Relaxed structures from a DFT study of the reaction CH3* + H* → CH4(g) (recombinative desorption) at two neighbouring atoms of a step's edge (Ge-CH3 and Ge-H) on otherwise H-covered Si(001)-2×1 with unrebonded SB steps

They can include metastable forms and reference structures, such as a clean host or a free molecule. Learned potentials proposed many of the starting structures, and made any amorphous part.

A slab (Ge2H100Si202), relaxed in r2SCAN+rVV10 with the first 128 atoms held:
304
Lattice="15.3748 0 0 0 30.7495 0 0 0 25" pbc="T T F"
H 1.922 0.789 6
H 5.766 0.789 6
H 9.609 0.789 6
H 13.453 0.789 6
H 1.922 3.055 6
H 5.766 3.055 6
H 9.609 3.055 6
H 13.453 3.055 6
H 1.922 4.633 6
H 5.766 4.633 6
H 9.609 4.633 6
H 13.453 4.633 6
H 1.922 6.899 6
H 5.766 6.899 6
H 9.609 6.899 6
H 13.453 6.899 6
H 1.922 8.476 6
H 5.766 8.476 6
H 9.609 8.476 6
H 13.453 8.476 6
H 1.922 10.742 6
H 5.766 10.742 6
H 9.609 10.742 6
H 13.453 10.742 6
H 1.922 12.32 6
H 5.766 12.32 6
H 9.609 12.32 6
H 13.453 12.32 6
H 1.922 14.586 6
H 5.766 14.586 6
H 9.609 14.586 6
H 13.453 14.586 6
H 1.922 16.164 6
H 5.766 16.164 6
H 9.609 16.164 6
H 13.453 16.164 6
H 1.922 18.43 6
H 5.766 18.43 6
H 9.609 18.43 6
H 13.453 18.43 6
H 1.922 20.007 6
H 5.766 20.007 6
H 9.609 20.007 6
H 13.453 20.007 6
H 1.922 22.273 6
H 5.766 22.273 6
H 9.609 22.273 6
H 13.453 22.273 6
H 1.922 23.851 6
H 5.766 23.851 6
H 9.609 23.851 6
H 13.453 23.851 6
H 1.922 26.117 6
H 5.766 26.117 6
H 9.609 26.117 6
H 13.453 26.117 6
H 1.922 27.695 6
H 5.766 27.695 6
H 9.609 27.695 6
H 13.453 27.695 6
H 1.922 29.961 6
H 5.766 29.961 6
H 9.609 29.961 6
H 13.453 29.961 6
Si 1.922 1.922 6.968
Si 5.766 1.922 6.968
Si 9.609 1.922 6.968
Si 13.453 1.922 6.968
Si 1.922 5.766 6.968
Si 5.766 5.766 6.968
Si 9.609 5.766 6.968
Si 13.453 5.766 6.968
Si 1.922 9.609 6.968
Si 5.766 9.609 6.968
Si 9.609 9.609 6.968
Si 13.453 9.609 6.968
Si 1.922 13.453 6.968
Si 5.766 13.453 6.968
Si 9.609 13.453 6.968
Si 13.453 13.453 6.968
Si 1.922 17.297 6.968
Si 5.766 17.297 6.968
Si 9.609 17.297 6.968
Si 13.453 17.297 6.968
Si 1.922 21.14 6.968
Si 5.766 21.14 6.968
Si 9.609 21.14 6.968
Si 13.453 21.14 6.968
Si 1.922 24.984 6.968
Si 5.766 24.984 6.968
Si 9.609 24.984 6.968
Si 13.453 24.984 6.968
Si 1.922 28.828 6.968
Si 5.766 28.828 6.968
Si 9.609 28.828 6.968
Si 13.453 28.828 6.968
Si 0 1.922 8.327
Si 3.844 1.922 8.327
Si 7.687 1.922 8.327
Si 11.531 1.922 8.327
Si 0 5.766 8.327
Si 3.844 5.766 8.327
Si 7.687 5.766 8.327
Si 11.531 5.766 8.327
Si 0 9.609 8.327
Si 3.844 9.609 8.327
Si 7.687 9.609 8.327
Si 11.531 9.609 8.327
Si 0 13.453 8.327
Si 3.844 13.453 8.327
Si 7.687 13.453 8.327
Si 11.531 13.453 8.327
Si 0 17.297 8.327
Si 3.844 17.297 8.327
Si 7.687 17.297 8.327
Si 11.531 17.297 8.327
Si 0 21.14 8.327
Si 3.844 21.14 8.327
Si 7.687 21.14 8.327
Si 11.531 21.14 8.327
Si 0 24.984 8.327
Si 3.844 24.984 8.327
Si 7.687 24.984 8.327
Si 11.531 24.984 8.327
Si 0 28.828 8.327
Si 3.844 28.828 8.327
Si 7.687 28.828 8.327
Si 11.531 28.828 8.327
Si 0 0.002 9.624
Si 3.844 0.002 9.624
Si 7.687 0.002 9.624
Si 11.531 0.002 9.624
Si 0 7.686 9.624
Si 3.844 7.686 9.624
Si 7.688 7.686 9.624
Si 11.531 7.686 9.624
Si 0.001 3.844 9.745
Si 3.843 3.844 9.745
Si 7.688 3.844 9.745
Si 11.53 3.844 9.745
Si 3.859 11.512 9.713
Si 7.67 11.514 9.715
Si 11.549 11.513 9.715
Si 15.359 11.512 9.713
Si 3.863 15.373 9.685
Si 7.668 15.371 9.688
Si 11.551 15.371 9.688
Si 15.355 15.373 9.685
Si 3.878 19.218 9.683
Si 7.654 19.218 9.683
Si 11.564 19.218 9.683
Si 15.34 19.218 9.683
Si 3.864 23.066 9.686
Si 7.667 23.066 9.686
Si 11.552 23.066 9.686
Si 15.355 23.066 9.686
Si 3.861 26.924 9.714
Si 7.67 26.924 9.714
Si 11.548 26.924 9.714
Si 15.358 26.924 9.714
Si 1.922 0.021 10.932
Si 5.766 0.007 10.932
Si 9.609 0.021 10.932
Si 13.453 0.007 10.932
Si 1.922 7.666 10.932
Si 5.766 7.68 10.933
Si 9.609 7.666 10.933
Si 13.453 7.681 10.933
Si 1.922 15.329 10.993
Si 9.609 15.325 10.999
Si 1.922 19.218 10.953
Si 9.609 19.216 10.957
Si 1.922 23.109 10.994
Si 9.609 23.11 10.993
Si 1.922 11.442 11.051
Si 9.609 11.44 11.053
Si 5.762 11.516 11.138
Si 13.456 11.516 11.138
Si 5.763 15.387 11.1
Si 13.455 15.387 11.1
Si 5.766 19.218 11.126
Si 13.452 19.219 11.126
Si 5.765 23.052 11.099
Si 13.453 23.052 11.099
Si 5.765 26.919 11.14
Si 13.453 26.92 11.14
Si 1.922 26.994 11.052
Si 9.609 26.995 11.051
Si 1.922 3.843 11.153
Si 5.766 3.843 11.151
Si 9.609 3.843 11.153
Si 13.453 3.843 11.151
Si 1.921 13.382 12.33
Si 9.609 13.377 12.33
Si 1.922 17.287 12.268
Si 9.609 17.284 12.275
Si 1.922 21.15 12.268
Si 9.609 21.152 12.267
Si 1.922 25.055 12.334
Si 9.609 25.055 12.332
Si 1.922 1.831 12.416
Si 5.766 1.825 12.411
Si 9.609 1.831 12.416
Si 13.453 1.825 12.411
Si 1.922 5.856 12.416
Si 5.766 5.861 12.411
Si 9.609 5.856 12.417
Si 13.453 5.861 12.411
Si 1.922 9.487 12.4
Si 5.765 9.501 12.408
Si 9.609 9.486 12.4
Si 13.453 9.502 12.408
Si 1.922 28.949 12.399
Si 5.765 28.935 12.407
Si 9.609 28.95 12.399
Si 13.453 28.935 12.407
Si 5.739 13.479 12.487
Si 13.479 13.479 12.487
Si 5.766 17.295 12.525
Si 13.453 17.295 12.525
Si 5.766 21.144 12.522
Si 13.453 21.144 12.522
Si 5.765 24.957 12.495
Si 13.453 24.957 12.495
Si -0.001 1.21 13.629
Si 3.845 1.21 13.628
Si 7.687 1.21 13.629
Si 11.532 1.21 13.628
Si -0.001 6.476 13.629
Si 3.845 6.476 13.629
Si 7.686 6.477 13.629
Si 11.532 6.476 13.629
Si 0.001 8.888 13.625
Si 3.843 8.888 13.624
Si 7.687 8.888 13.624
Si 11.531 8.888 13.624
Si 0 29.548 13.624
Si 3.843 29.548 13.624
Si 7.688 29.548 13.624
Si 11.531 29.548 13.624
Si 0.081 13.479 13.769
Si 3.762 13.479 13.769
Ge 7.742 13.479 13.799
Ge 11.477 13.478 13.8
Si 0.111 17.298 13.762
Si 3.733 17.298 13.762
Si 7.797 17.308 13.768
Si 11.422 17.306 13.768
Si 0.111 21.14 13.761
Si 3.733 21.14 13.761
Si 7.798 21.148 13.76
Si 11.42 21.147 13.76
Si 0.071 24.957 13.768
Si 3.773 24.958 13.768
Si 7.758 24.962 13.767
Si 11.46 24.962 13.767
H 0.095 12.261 14.64
H 3.749 12.261 14.639
H 0.088 26.175 14.64
H 3.756 26.175 14.64
H 7.775 26.183 14.634
H 11.443 26.181 14.635
H 7.762 12.225 14.694
H 11.456 12.223 14.692
H 3.847 1.738 15.025
H 7.684 1.738 15.025
H 11.535 1.738 15.025
H 15.371 1.739 15.025
H 3.847 5.948 15.025
H 7.684 5.948 15.025
H 11.534 5.948 15.025
H 15.372 5.947 15.025
H 0.008 9.418 15.02
H 3.836 9.417 15.02
H 7.694 9.417 15.02
H 11.524 9.417 15.02
Si 0.717 15.388 14.997
Si 3.127 15.389 14.997
Si 8.406 15.422 15.032
Si 10.811 15.421 15.032
Si 0.719 19.219 14.98
Si 3.126 19.219 14.98
Si 8.406 19.231 14.98
Si 10.813 19.23 14.98
Si 0.717 23.05 14.996
Si 3.128 23.05 14.996
Si 8.404 23.057 14.996
Si 10.815 23.056 14.996
H 0.008 29.018 15.019
H 3.836 29.018 15.019
H 7.695 29.019 15.019
H 11.523 29.019 15.019
H 0.178 15.404 16.389
H 3.665 15.404 16.389
H 7.866 15.444 16.422
H 11.353 15.443 16.422
H 0.182 19.219 16.373
H 3.663 19.219 16.373
H 7.869 19.229 16.373
H 11.349 19.229 16.373
H 0.18 23.032 16.389
H 3.664 23.032 16.389
H 7.867 23.036 16.388
H 11.351 23.036 16.389

A slab (Ge2H98Si202), relaxed in r2SCAN+rVV10 with the first 128 atoms held:
302
Lattice="15.3748 0 0 0 30.7495 0 0 0 25" pbc="T T F"
H 1.922 0.789 6
H 5.766 0.789 6
H 9.609 0.789 6
H 13.453 0.789 6
H 1.922 3.055 6
H 5.766 3.055 6
H 9.609 3.055 6
H 13.453 3.055 6
H 1.922 4.633 6
H 5.766 4.633 6
H 9.609 4.633 6
H 13.453 4.633 6
H 1.922 6.899 6
H 5.766 6.899 6
H 9.609 6.899 6
H 13.453 6.899 6
H 1.922 8.476 6
H 5.766 8.476 6
H 9.609 8.476 6
H 13.453 8.476 6
H 1.922 10.742 6
H 5.766 10.742 6
H 9.609 10.742 6
H 13.453 10.742 6
H 1.922 12.32 6
H 5.766 12.32 6
H 9.609 12.32 6
H 13.453 12.32 6
H 1.922 14.586 6
H 5.766 14.586 6
H 9.609 14.586 6
H 13.453 14.586 6
H 1.922 16.164 6
H 5.766 16.164 6
H 9.609 16.164 6
H 13.453 16.164 6
H 1.922 18.43 6
H 5.766 18.43 6
H 9.609 18.43 6
H 13.453 18.43 6
H 1.922 20.007 6
H 5.766 20.007 6
H 9.609 20.007 6
H 13.453 20.007 6
H 1.922 22.273 6
H 5.766 22.273 6
H 9.609 22.273 6
H 13.453 22.273 6
H 1.922 23.851 6
H 5.766 23.851 6
H 9.609 23.851 6
H 13.453 23.851 6
H 1.922 26.117 6
H 5.766 26.117 6
H 9.609 26.117 6
H 13.453 26.117 6
H 1.922 27.695 6
H 5.766 27.695 6
H 9.609 27.695 6
H 13.453 27.695 6
H 1.922 29.961 6
H 5.766 29.961 6
H 9.609 29.961 6
H 13.453 29.961 6
Si 1.922 1.922 6.968
Si 5.766 1.922 6.968
Si 9.609 1.922 6.968
Si 13.453 1.922 6.968
Si 1.922 5.766 6.968
Si 5.766 5.766 6.968
Si 9.609 5.766 6.968
Si 13.453 5.766 6.968
Si 1.922 9.609 6.968
Si 5.766 9.609 6.968
Si 9.609 9.609 6.968
Si 13.453 9.609 6.968
Si 1.922 13.453 6.968
Si 5.766 13.453 6.968
Si 9.609 13.453 6.968
Si 13.453 13.453 6.968
Si 1.922 17.297 6.968
Si 5.766 17.297 6.968
Si 9.609 17.297 6.968
Si 13.453 17.297 6.968
Si 1.922 21.14 6.968
Si 5.766 21.14 6.968
Si 9.609 21.14 6.968
Si 13.453 21.14 6.968
Si 1.922 24.984 6.968
Si 5.766 24.984 6.968
Si 9.609 24.984 6.968
Si 13.453 24.984 6.968
Si 1.922 28.828 6.968
Si 5.766 28.828 6.968
Si 9.609 28.828 6.968
Si 13.453 28.828 6.968
Si 0 1.922 8.327
Si 3.844 1.922 8.327
Si 7.687 1.922 8.327
Si 11.531 1.922 8.327
Si 0 5.766 8.327
Si 3.844 5.766 8.327
Si 7.687 5.766 8.327
Si 11.531 5.766 8.327
Si 0 9.609 8.327
Si 3.844 9.609 8.327
Si 7.687 9.609 8.327
Si 11.531 9.609 8.327
Si 0 13.453 8.327
Si 3.844 13.453 8.327
Si 7.687 13.453 8.327
Si 11.531 13.453 8.327
Si 0 17.297 8.327
Si 3.844 17.297 8.327
Si 7.687 17.297 8.327
Si 11.531 17.297 8.327
Si 0 21.14 8.327
Si 3.844 21.14 8.327
Si 7.687 21.14 8.327
Si 11.531 21.14 8.327
Si 0 24.984 8.327
Si 3.844 24.984 8.327
Si 7.687 24.984 8.327
Si 11.531 24.984 8.327
Si 0 28.828 8.327
Si 3.844 28.828 8.327
Si 7.687 28.828 8.327
Si 11.531 28.828 8.327
Si 0 0.002 9.624
Si 3.844 0.002 9.624
Si 7.688 0.002 9.624
Si 11.531 0.002 9.624
Si 0 7.686 9.624
Si 3.844 7.686 9.624
Si 7.688 7.686 9.624
Si 11.531 7.686 9.624
Si 0 3.844 9.746
Si 3.843 3.844 9.746
Si 7.688 3.844 9.746
Si 11.53 3.844 9.746
Si 3.859 11.513 9.712
Si 7.67 11.515 9.715
Si 11.548 11.515 9.715
Si 15.36 11.513 9.712
Si 3.861 15.373 9.684
Si 7.664 15.37 9.688
Si 11.554 15.37 9.688
Si 15.357 15.372 9.684
Si 3.878 19.218 9.683
Si 7.654 19.217 9.684
Si 11.564 19.217 9.684
Si 15.341 19.218 9.683
Si 3.864 23.065 9.686
Si 7.667 23.065 9.686
Si 11.552 23.065 9.686
Si 15.355 23.065 9.686
Si 3.861 26.923 9.714
Si 7.67 26.923 9.714
Si 11.548 26.923 9.714
Si 15.358 26.923 9.714
Si 1.922 0.021 10.932
Si 5.766 0.007 10.932
Si 9.609 0.021 10.932
Si 13.453 0.007 10.932
Si 1.922 7.667 10.932
Si 5.766 7.68 10.932
Si 9.609 7.666 10.932
Si 13.453 7.68 10.932
Si 1.922 15.33 10.993
Si 9.609 15.325 10.992
Si 1.922 19.218 10.954
Si 9.609 19.213 10.958
Si 1.922 23.109 10.995
Si 9.609 23.109 10.993
Si 1.922 11.442 11.052
Si 9.609 11.442 11.052
Si 5.762 11.513 11.137
Si 13.456 11.513 11.137
Si 5.762 15.386 11.101
Si 13.456 15.386 11.101
Si 5.766 19.216 11.127
Si 13.452 19.216 11.127
Si 5.765 23.051 11.099
Si 13.453 23.051 11.099
Si 5.765 26.919 11.14
Si 13.453 26.919 11.14
Si 1.922 26.994 11.052
Si 9.609 26.994 11.051
Si 1.922 3.844 11.153
Si 5.766 3.844 11.152
Si 9.609 3.845 11.155
Si 13.452 3.844 11.152
Si 1.922 13.384 12.329
Si 9.609 13.374 12.337
Si 1.922 17.287 12.27
Si 9.609 17.277 12.275
Si 1.922 21.15 12.268
Si 9.609 21.151 12.267
Si 1.922 25.055 12.334
Si 9.609 25.055 12.333
Si 1.922 1.831 12.416
Si 5.766 1.826 12.411
Si 9.609 1.831 12.417
Si 13.453 1.826 12.411
Si 1.922 5.856 12.416
Si 5.766 5.863 12.413
Si 9.609 5.859 12.419
Si 13.452 5.863 12.413
Si 1.922 9.487 12.4
Si 5.764 9.501 12.406
Si 9.609 9.488 12.396
Si 13.454 9.501 12.406
Si 1.922 28.95 12.399
Si 5.766 28.935 12.407
Si 9.609 28.949 12.399
Si 13.453 28.935 12.407
Si 5.733 13.47 12.491
Si 13.485 13.471 12.491
Si 5.764 17.291 12.527
Si 13.454 17.291 12.527
Si 5.765 21.142 12.522
Si 13.454 21.143 12.522
Si 5.765 24.956 12.495
Si 13.453 24.956 12.495
Si -0.001 1.21 13.629
Si 3.845 1.21 13.628
Si 7.687 1.21 13.629
Si 11.532 1.21 13.629
Si -0.001 6.477 13.629
Si 3.844 6.477 13.629
Si 7.686 6.483 13.631
Si 11.532 6.483 13.631
Si 0.001 8.888 13.624
Si 3.843 8.888 13.624
Si 7.688 8.897 13.623
Si 11.53 8.897 13.623
Si 0 29.548 13.624
Si 3.843 29.548 13.624
Si 7.688 29.548 13.624
Si 11.531 29.548 13.624
Si 0.085 13.477 13.772
Si 3.758 13.477 13.772
Ge 7.741 13.506 13.791
Ge 11.477 13.506 13.79
Si 0.112 17.297 13.765
Si 3.731 17.297 13.765
Si 7.797 17.306 13.766
Si 11.421 17.306 13.766
Si 0.111 21.139 13.762
Si 3.733 21.139 13.762
Si 7.798 21.148 13.759
Si 11.42 21.148 13.759
Si 0.071 24.957 13.768
Si 3.773 24.957 13.768
Si 7.758 24.962 13.767
Si 11.46 24.962 13.767
H 0.104 12.258 14.64
H 3.739 12.258 14.641
H 0.087 26.174 14.64
H 3.756 26.174 14.64
H 7.775 26.182 14.635
H 11.443 26.181 14.635
H 3.847 1.738 15.025
H 7.684 1.738 15.026
H 11.534 1.738 15.026
H 15.371 1.738 15.025
H 3.846 5.949 15.026
H 15.372 5.949 15.026
H 7.684 5.956 15.028
H 11.535 5.956 15.028
H 0.007 9.419 15.019
H 3.836 9.419 15.019
H 7.695 9.433 15.016
H 11.523 9.433 15.016
Si 0.717 15.388 15
Si 3.127 15.387 15
Si 8.411 15.425 15.049
Si 10.807 15.425 15.049
Si 0.718 19.219 14.981
Si 3.125 19.219 14.981
Si 8.407 19.231 14.981
Si 10.812 19.231 14.981
Si 3.127 23.05 14.996
Si 0.716 23.05 14.996
Si 8.404 23.057 14.996
Si 10.814 23.056 14.996
H 0.008 29.018 15.019
H 3.836 29.018 15.019
H 7.695 29.018 15.019
H 11.523 29.018 15.019
H 0.177 15.403 16.392
H 3.666 15.403 16.392
H 7.858 15.464 16.434
H 11.362 15.464 16.433
H 0.181 19.22 16.374
H 3.662 19.22 16.374
H 7.868 19.228 16.373
H 11.351 19.227 16.373
H 0.18 23.031 16.389
H 3.664 23.031 16.389
H 7.867 23.035 16.389
H 11.352 23.034 16.389

A slab (CGe2H104Si202), relaxed in r2SCAN+rVV10 with the first 128 atoms held:
309
Lattice="15.3748 0 0 0 30.7495 0 0 0 25" pbc="T T F"
H 1.922 0.789 6
H 5.766 0.789 6
H 9.609 0.789 6
H 13.453 0.789 6
H 1.922 3.055 6
H 5.766 3.055 6
H 9.609 3.055 6
H 13.453 3.055 6
H 1.922 4.633 6
H 5.766 4.633 6
H 9.609 4.633 6
H 13.453 4.633 6
H 1.922 6.899 6
H 5.766 6.899 6
H 9.609 6.899 6
H 13.453 6.899 6
H 1.922 8.476 6
H 5.766 8.476 6
H 9.609 8.476 6
H 13.453 8.476 6
H 1.922 10.742 6
H 5.766 10.742 6
H 9.609 10.742 6
H 13.453 10.742 6
H 1.922 12.32 6
H 5.766 12.32 6
H 9.609 12.32 6
H 13.453 12.32 6
H 1.922 14.586 6
H 5.766 14.586 6
H 9.609 14.586 6
H 13.453 14.586 6
H 1.922 16.164 6
H 5.766 16.164 6
H 9.609 16.164 6
H 13.453 16.164 6
H 1.922 18.43 6
H 5.766 18.43 6
H 9.609 18.43 6
H 13.453 18.43 6
H 1.922 20.007 6
H 5.766 20.007 6
H 9.609 20.007 6
H 13.453 20.007 6
H 1.922 22.273 6
H 5.766 22.273 6
H 9.609 22.273 6
H 13.453 22.273 6
H 1.922 23.851 6
H 5.766 23.851 6
H 9.609 23.851 6
H 13.453 23.851 6
H 1.922 26.117 6
H 5.766 26.117 6
H 9.609 26.117 6
H 13.453 26.117 6
H 1.922 27.695 6
H 5.766 27.695 6
H 9.609 27.695 6
H 13.453 27.695 6
H 1.922 29.961 6
H 5.766 29.961 6
H 9.609 29.961 6
H 13.453 29.961 6
Si 1.922 1.922 6.968
Si 5.766 1.922 6.968
Si 9.609 1.922 6.968
Si 13.453 1.922 6.968
Si 1.922 5.766 6.968
Si 5.766 5.766 6.968
Si 9.609 5.766 6.968
Si 13.453 5.766 6.968
Si 1.922 9.609 6.968
Si 5.766 9.609 6.968
Si 9.609 9.609 6.968
Si 13.453 9.609 6.968
Si 1.922 13.453 6.968
Si 5.766 13.453 6.968
Si 9.609 13.453 6.968
Si 13.453 13.453 6.968
Si 1.922 17.297 6.968
Si 5.766 17.297 6.968
Si 9.609 17.297 6.968
Si 13.453 17.297 6.968
Si 1.922 21.14 6.968
Si 5.766 21.14 6.968
Si 9.609 21.14 6.968
Si 13.453 21.14 6.968
Si 1.922 24.984 6.968
Si 5.766 24.984 6.968
Si 9.609 24.984 6.968
Si 13.453 24.984 6.968
Si 1.922 28.828 6.968
Si 5.766 28.828 6.968
Si 9.609 28.828 6.968
Si 13.453 28.828 6.968
Si 0 1.922 8.327
Si 3.844 1.922 8.327
Si 7.687 1.922 8.327
Si 11.531 1.922 8.327
Si 0 5.766 8.327
Si 3.844 5.766 8.327
Si 7.687 5.766 8.327
Si 11.531 5.766 8.327
Si 0 9.609 8.327
Si 3.844 9.609 8.327
Si 7.687 9.609 8.327
Si 11.531 9.609 8.327
Si 0 13.453 8.327
Si 3.844 13.453 8.327
Si 7.687 13.453 8.327
Si 11.531 13.453 8.327
Si 0 17.297 8.327
Si 3.844 17.297 8.327
Si 7.687 17.297 8.327
Si 11.531 17.297 8.327
Si 0 21.14 8.327
Si 3.844 21.14 8.327
Si 7.687 21.14 8.327
Si 11.531 21.14 8.327
Si 0 24.984 8.327
Si 3.844 24.984 8.327
Si 7.687 24.984 8.327
Si 11.531 24.984 8.327
Si 0 28.828 8.327
Si 3.844 28.828 8.327
Si 7.687 28.828 8.327
Si 11.531 28.828 8.327
Si 0 0.002 9.624
Si 3.844 0.002 9.624
Si 7.688 0.002 9.624
Si 11.531 0.002 9.624
Si 0 7.686 9.625
Si 3.844 7.686 9.625
Si 7.688 7.686 9.625
Si 11.531 7.686 9.625
Si 0.001 3.844 9.745
Si 3.843 3.844 9.745
Si 7.688 3.844 9.745
Si 11.53 3.844 9.746
Si 3.859 11.512 9.712
Si 7.67 11.514 9.715
Si 11.549 11.514 9.715
Si 15.359 11.512 9.712
Si 3.863 15.373 9.685
Si 7.668 15.371 9.688
Si 11.551 15.371 9.688
Si 15.356 15.373 9.685
Si 3.878 19.218 9.683
Si 7.654 19.218 9.683
Si 11.564 19.218 9.683
Si 15.34 19.218 9.683
Si 3.864 23.065 9.686
Si 7.667 23.065 9.686
Si 11.551 23.065 9.686
Si 15.355 23.065 9.686
Si 3.861 26.923 9.714
Si 7.67 26.924 9.714
Si 11.548 26.923 9.714
Si 15.358 26.923 9.714
Si 1.922 0.021 10.932
Si 5.766 0.007 10.932
Si 9.609 0.021 10.932
Si 13.453 0.007 10.933
Si 1.922 7.666 10.932
Si 5.766 7.681 10.933
Si 9.609 7.666 10.933
Si 13.453 7.681 10.933
Si 1.922 15.329 10.993
Si 9.61 15.325 10.998
Si 1.922 19.219 10.953
Si 9.609 19.215 10.958
Si 1.922 23.109 10.994
Si 9.609 23.109 10.993
Si 1.922 11.442 11.051
Si 9.609 11.441 11.052
Si 5.762 11.516 11.138
Si 13.457 11.516 11.138
Si 5.763 15.388 11.099
Si 13.456 15.388 11.099
Si 5.766 19.218 11.126
Si 13.452 19.218 11.127
Si 5.765 23.052 11.1
Si 13.453 23.052 11.1
Si 5.765 26.919 11.14
Si 13.453 26.919 11.14
Si 1.922 26.994 11.052
Si 9.609 26.994 11.052
Si 1.922 3.844 11.153
Si 5.766 3.844 11.151
Si 9.609 3.844 11.154
Si 13.453 3.844 11.151
Si 1.922 13.382 12.33
Si 9.61 13.378 12.329
Si 1.922 17.287 12.269
Si 9.61 17.282 12.276
Si 1.922 21.15 12.268
Si 9.609 21.151 12.268
Si 1.922 25.055 12.334
Si 9.609 25.055 12.333
Si 1.922 1.831 12.416
Si 5.766 1.826 12.411
Si 9.609 1.831 12.416
Si 13.453 1.826 12.411
Si 1.922 5.856 12.416
Si 5.766 5.862 12.412
Si 9.609 5.856 12.417
Si 13.453 5.862 12.412
Si 1.922 9.487 12.4
Si 5.765 9.502 12.409
Si 9.609 9.487 12.401
Si 13.453 9.502 12.409
Si 1.922 28.949 12.399
Si 5.766 28.935 12.407
Si 9.609 28.949 12.399
Si 13.453 28.935 12.408
Si 5.739 13.48 12.485
Si 13.482 13.48 12.485
Si 5.767 17.294 12.525
Si 13.452 17.294 12.526
Si 5.766 21.143 12.522
Si 13.453 21.143 12.522
Si 5.765 24.956 12.495
Si 13.453 24.956 12.495
Si -0.001 1.21 13.629
Si 3.845 1.21 13.629
Si 7.687 1.21 13.629
Si 11.532 1.21 13.629
Si -0.001 6.477 13.629
Si 3.844 6.477 13.629
Si 7.686 6.478 13.63
Si 11.532 6.478 13.629
Si 0.001 8.888 13.624
Si 3.843 8.888 13.624
Si 7.688 8.89 13.626
Si 11.531 8.89 13.625
Si 0 29.548 13.624
Si 3.843 29.548 13.624
Si 7.688 29.548 13.624
Si 11.531 29.548 13.624
Si 0.082 13.479 13.769
Si 3.763 13.479 13.768
Ge 7.741 13.474 13.798
Ge 11.48 13.476 13.797
Si 0.111 17.298 13.762
Si 3.733 17.298 13.762
Si 7.798 17.301 13.769
Si 11.421 17.302 13.77
Si 0.111 21.14 13.761
Si 3.733 21.14 13.761
Si 7.798 21.144 13.761
Si 11.42 21.145 13.761
Si 0.071 24.957 13.768
Si 3.773 24.957 13.768
Si 7.758 24.96 13.768
Si 11.46 24.96 13.768
H 0.094 12.26 14.638
H 3.75 12.261 14.638
H 0.088 26.174 14.64
H 3.756 26.175 14.64
H 7.775 26.179 14.636
H 11.443 26.179 14.636
H 7.757 12.208 14.674
H 11.468 12.211 14.677
H 3.847 1.738 15.025
H 7.684 1.738 15.025
H 11.534 1.738 15.026
H 15.372 1.738 15.025
H 3.847 5.949 15.025
H 7.684 5.949 15.026
H 11.535 5.949 15.026
H 15.372 5.949 15.025
H 0.008 9.418 15.02
H 3.835 9.418 15.02
H 7.697 9.42 15.021
H 11.522 9.421 15.02
Si 0.717 15.388 14.997
Si 3.128 15.388 14.997
Si 8.406 15.415 15.038
Si 10.812 15.416 15.038
Si 0.719 19.219 14.98
Si 3.126 19.219 14.98
Si 8.405 19.226 14.98
Si 10.813 19.227 14.98
Si 0.716 23.05 14.996
Si 3.128 23.05 14.996
Si 8.404 23.054 14.996
Si 10.815 23.054 14.996
H 0.008 29.019 15.019
H 3.836 29.019 15.019
H 7.695 29.018 15.019
H 11.523 29.018 15.019
H 0.179 15.403 16.389
H 3.666 15.404 16.389
H 7.86 15.447 16.425
H 11.355 15.445 16.427
H 0.182 19.219 16.373
H 3.662 19.22 16.373
H 7.869 19.226 16.374
H 11.349 19.227 16.374
H 0.18 23.032 16.389
H 3.664 23.031 16.389
H 7.867 23.034 16.389
H 11.351 23.034 16.389
H 10.108 12.607 16.799
H 8.386 12.651 17.234
C 9.401 12.66 17.625
H 9.566 13.576 18.188
H 9.545 11.8 18.277
